Relaxed structures: Pm-3m Ca3BiN(100) on Fm-3m KI(100)

2 cells of Ca3BiN(100) on 2 of KI(100), with [001] along [011]; the film is strained by +1.7% and +1.7% in the plane and −0.6% along its normal. The learned potential PET-MAD placed the film on the substrate, for up to three pairs of terminations. DFT then relaxed up to 6 Å on each side of the interface, with the rest of the substrate held and the rest of the film rigid, and the same atoms of each slab alone.

The interface (10 Bi, 30 Ca, 12 I, 12 K and 10 N atoms), relaxed in r2SCAN+rVV10:
74
Lattice="4.9589 0 0 0 9.9177 0 0 0 57.6" pbc="T T F"
I 0.001 0.001 6.618
I 0.001 4.96 6.618
K 2.482 2.482 6.653
K 2.482 7.441 6.653
K 0.012 0.009 10.124
I 2.476 2.48 10.14
K 0.012 4.968 10.124
I 2.476 7.439 10.14
I 0 0 13.638
K 2.479 2.479 13.638
I 0 4.959 13.638
K 2.479 7.438 13.638
K 0 0 17.144
I 2.479 2.479 17.144
K 0 4.959 17.144
I 2.479 7.438 17.144
I 4.952 0.03 20.62
K 2.472 7.453 20.606
K 2.472 2.495 20.734
I 4.952 4.96 20.742
I 2.471 7.462 24.063
K 4.951 9.794 24.1
K 4.95 5.145 24.301
I 2.47 2.533 24.451
Ca 2.479 9.275 26.888
N 4.945 9.801 26.859
Ca 4.951 1.994 27.019
Bi 2.472 2.295 29.16
Ca 4.954 9.346 29.186
Bi 2.474 7.108 29.333
Ca 4.953 4.875 29.374
Ca 4.952 2.175 31.565
N 4.952 4.7 31.643
Ca 2.474 9.656 31.615
N 4.953 9.651 31.649
Ca 2.473 4.685 31.678
Ca 4.953 7.196 31.735
Bi 2.473 2.213 34.072
Ca 4.952 4.692 34.072
Bi 2.473 7.172 34.072
Ca 4.952 9.651 34.072
Ca 4.952 2.213 36.496
Ca 2.473 4.692 36.496
N 4.952 4.692 36.496
Ca 4.952 7.172 36.496
Ca 2.473 9.651 36.496
N 4.952 9.651 36.496
Bi 2.473 2.213 38.921
Ca 4.952 4.692 38.921
Bi 2.473 7.172 38.921
Ca 4.952 9.651 38.921
Ca 4.952 2.213 41.345
Ca 2.473 4.692 41.345
N 4.952 4.692 41.345
Ca 4.952 7.172 41.345
Ca 2.473 9.651 41.345
N 4.952 9.651 41.345
Bi 2.473 2.213 43.769
Ca 4.952 4.692 43.769
Bi 2.473 7.172 43.769
Ca 4.952 9.651 43.769
Ca 4.953 2.235 46.085
Ca 2.474 4.699 46.203
N 4.952 4.701 46.153
Ca 2.474 9.638 46.173
N 4.953 9.644 46.208
Ca 4.954 7.139 46.274
Bi 2.47 2.151 48.452
Ca 4.951 9.85 48.489
Ca 4.953 4.347 48.622
Bi 2.47 7.251 48.746
N 4.948 4.748 50.891
Ca 4.953 6.849 50.864
Ca 2.471 4.231 50.952

The strained slab of Pm-3m Ca3BiN(100) alone (10 Bi, 30 Ca and 10 N atoms), relaxed in r2SCAN+rVV10:
50
Lattice="4.9589 0 0 0 9.9177 0 0 0 38.4" pbc="T T F"
Ca 2.482 9.259 7.171
N 4.931 9.767 7.231
Ca 4.947 1.952 7.306
Bi 2.467 2.321 9.385
Ca 4.953 9.327 9.495
Ca 4.95 4.91 9.633
Bi 2.472 7.131 9.651
Ca 4.95 2.198 11.838
N 4.95 4.712 11.912
Ca 2.472 9.668 11.908
N 4.951 9.678 11.943
Ca 2.471 4.711 11.95
Ca 4.951 7.208 12.025
Bi 2.472 2.236 14.351
Ca 4.951 4.716 14.351
Bi 2.472 7.195 14.351
Ca 4.951 9.675 14.351
Ca 4.951 2.236 16.775
Ca 2.472 4.716 16.775
N 4.951 4.716 16.775
Ca 4.951 7.195 16.775
Ca 2.472 9.675 16.775
N 4.951 9.675 16.775
Bi 2.472 2.236 19.2
Ca 4.951 4.716 19.2
Bi 2.472 7.195 19.2
Ca 4.951 9.675 19.2
Ca 4.951 2.236 21.624
Ca 2.472 4.716 21.624
N 4.951 4.716 21.624
Ca 4.951 7.195 21.624
Ca 2.472 9.675 21.624
N 4.951 9.675 21.624
Bi 2.472 2.236 24.048
Ca 4.951 4.716 24.048
Bi 2.472 7.195 24.048
Ca 4.951 9.675 24.048
Ca 4.952 2.258 26.364
N 4.951 4.724 26.431
Ca 2.473 4.722 26.482
Ca 2.473 9.662 26.452
N 4.952 9.667 26.487
Ca 4.952 7.162 26.553
Bi 2.469 2.174 28.731
Ca 4.95 9.873 28.768
Ca 4.952 4.371 28.901
Bi 2.469 7.275 29.025
Ca 4.952 6.873 31.143
Ca 2.47 4.254 31.231
N 4.946 4.771 31.17

The interface (10 Bi, 30 Ca, 12 I, 12 K and 10 N atoms), relaxed in r2SCAN+rVV10:
74
Lattice="4.9589 0 0 0 9.9177 0 0 0 60.48" pbc="T T F"
I 0.001 0.001 7.919
I 0.001 4.96 7.919
K 2.482 2.482 7.954
K 2.482 7.441 7.954
K 0.012 0.009 11.426
I 2.476 2.48 11.442
K 0.012 4.968 11.426
I 2.476 7.439 11.442
I 0 0 14.939
K 2.479 2.479 14.939
I 0 4.959 14.939
K 2.479 7.438 14.939
K 0 0 18.446
I 2.479 2.479 18.446
K 0 4.959 18.446
I 2.479 7.438 18.446
K 2.603 2.413 21.857
K 2.61 7.348 21.914
I 0.131 9.768 21.955
I 0.13 4.947 22.068
I 2.75 2.312 25.137
K 0.278 0.052 25.524
K 0.236 4.709 25.947
I 2.764 7.804 27.038
Ca 2.806 0.743 28.555
Bi 0.329 2.684 28.657
Ca 2.813 3.111 30.749
N 2.813 0.264 30.808
Ca 0.336 5.26 30.77
Ca 2.814 7.783 30.925
Ca 0.333 0.546 30.998
N 2.817 5.445 31.023
Bi 0.337 7.866 33.239
Ca 2.816 0.441 33.293
Bi 0.337 2.902 33.343
Ca 2.817 5.367 33.318
Ca 0.338 0.422 35.72
N 2.817 0.422 35.72
Ca 2.817 2.901 35.72
Ca 0.338 5.381 35.72
N 2.817 5.381 35.72
Ca 2.817 7.86 35.72
Ca 2.817 0.422 38.144
Bi 0.338 2.901 38.144
Ca 2.817 5.381 38.144
Bi 0.338 7.86 38.144
Ca 0.338 0.422 40.568
N 2.817 0.422 40.568
Ca 2.817 2.901 40.568
Ca 0.338 5.381 40.568
N 2.817 5.381 40.568
Ca 2.817 7.86 40.568
Ca 2.817 0.422 42.993
Bi 0.338 2.901 42.993
Ca 2.817 5.381 42.993
Bi 0.338 7.86 42.993
Ca 0.338 0.422 45.417
N 2.817 0.422 45.417
Ca 2.817 2.901 45.417
Ca 0.338 5.381 45.417
N 2.817 5.381 45.417
Ca 2.817 7.86 45.417
Ca 2.815 0.344 47.831
Bi 0.333 2.91 47.835
Ca 2.816 5.441 47.844
Bi 0.334 7.862 47.795
Ca 2.817 2.83 50.009
N 2.811 0.499 50.149
Ca 0.336 5.492 50.183
N 2.815 5.167 50.339
Ca 0.336 0.32 50.496
Ca 2.816 8.077 50.475
Ca 2.812 5.642 52.582
Bi 0.331 7.589 52.599

The strained slab of Pm-3m Ca3BiN(100) alone (10 Bi, 30 Ca and 10 N atoms), relaxed in r2SCAN+rVV10:
50
Lattice="4.9589 0 0 0 9.9177 0 0 0 38.4" pbc="T T F"
Ca 2.839 0.74 7.166
Bi 0.36 2.688 7.163
Ca 2.839 3.155 9.282
Ca 0.361 5.291 9.326
N 2.839 0.254 9.411
Ca 0.36 0.57 9.592
N 2.837 5.489 9.632
Ca 2.839 7.819 9.741
Ca 2.84 0.511 11.933
Ca 2.84 5.331 11.944
Bi 0.36 7.894 11.914
Bi 0.36 2.925 11.953
Ca 0.361 0.45 14.35
N 2.84 0.45 14.35
Ca 2.84 2.929 14.35
Ca 0.361 5.409 14.35
N 2.84 5.409 14.35
Ca 2.84 7.888 14.35
Ca 2.84 0.45 16.775
Bi 0.361 2.929 16.775
Ca 2.84 5.409 16.775
Bi 0.361 7.888 16.775
Ca 0.361 0.45 19.199
N 2.84 0.45 19.199
Ca 2.84 2.929 19.199
Ca 0.361 5.409 19.199
N 2.84 5.409 19.199
Ca 2.84 7.888 19.199
Ca 2.84 0.45 21.623
Bi 0.361 2.929 21.623
Ca 2.84 5.409 21.623
Bi 0.361 7.888 21.623
Ca 0.361 0.45 24.048
N 2.84 0.45 24.048
Ca 2.84 2.929 24.048
Ca 0.361 5.409 24.048
N 2.84 5.409 24.048
Ca 2.84 7.888 24.048
Bi 0.357 7.89 26.426
Ca 2.839 0.372 26.462
Bi 0.357 2.938 26.465
Ca 2.84 5.469 26.475
Ca 2.84 2.858 28.64
N 2.834 0.527 28.779
Ca 0.36 5.519 28.813
N 2.838 5.195 28.97
Ca 0.36 0.348 29.127
Ca 2.839 8.105 29.105
Ca 2.835 5.67 31.213
Bi 0.354 7.617 31.229
